MgV2S4 (Pnnm)

MgV2S4 was built from MgNb2S4 (Pnnm; itself a constructed crystal) by replacing Nb by V.

Method
We optimised the atoms and lattice with plane-wave HSE06 in VASP, keeping the symmetry. For comparison we relaxed it with r2SCAN (VASP), the machine-learned potential PET-OMat-S and PBEsol (VASP).

Computing times, on virtual CPUs of a shared Intel Xeon server
Method | k-points | One run
HSE06 (VASP) | 3×2×5 | 17 min on 16 CPUs
PBEsol (VASP) | 4×2×7 | 3 min on 1 CPU
r2SCAN (VASP) | 4×2×7 | 5.5 min on 1 CPU
PET-OMat-S | n/a | under 1 s on 1 CPU
One run is the wall time to compute the 14-atom cell from scratch, at fixed geometry with those k-points, plus any analysis of its bands, orbitals and charges, which differs between methods. Semilocal runs correct the energies, forces and stresses of HSE06 (VASP) for a coarse k-mesh, and a single run's time leaves them out.

The formation energy's elemental references include the S8 molecule. The HSE06 k-mesh is coarse, which can put its gap about 0.05 eV off.

Structure
The crystal is orthorhombic (Pnnm). Its primitive cell in extended XYZ format, in Å:
14
Lattice="5.5086 0 0 0 12.7114 0 0 0 3.2236" pbc="T T T"
Mg 0 0 0
Mg 2.754 6.356 1.612
S 1.801 10.974 0
S 3.708 1.738 0
S 4.555 8.093 1.612
S 0.954 4.618 1.612
S 1.789 8.077 0
S 3.72 4.635 0
S 4.543 10.99 1.612
S 0.966 1.721 1.612
V 0.046 3.194 0
V 5.463 9.517 0
V 2.8 3.161 1.612
V 2.708 9.55 1.612

Stability
At 0 K, PET-OMat-S finds no imaginary vibration in a supercell of 28 atoms.

Properties
Band gap (eV): HSE06 gives 0.98, r2SCAN gives 0.51, PBEsol gives 0.37
Formation energy (eV/atom): HSE06 gives −1.199, r2SCAN gives −1.250, PET-OMat-S gives −1.075, PBEsol gives −1.181
Volume per atom (Å³): HSE06 gives 16.12, r2SCAN gives 16.46, PET-OMat-S gives 16.65, PBEsol gives 16.03
Bulk modulus (GPa): PET-OMat-S gives 90
Harmonic-mean hole mass (m_e): r2SCAN gives 0.96, PBEsol gives 0.97

In HSE06 the gap is indirect; the valence edge is mainly V d.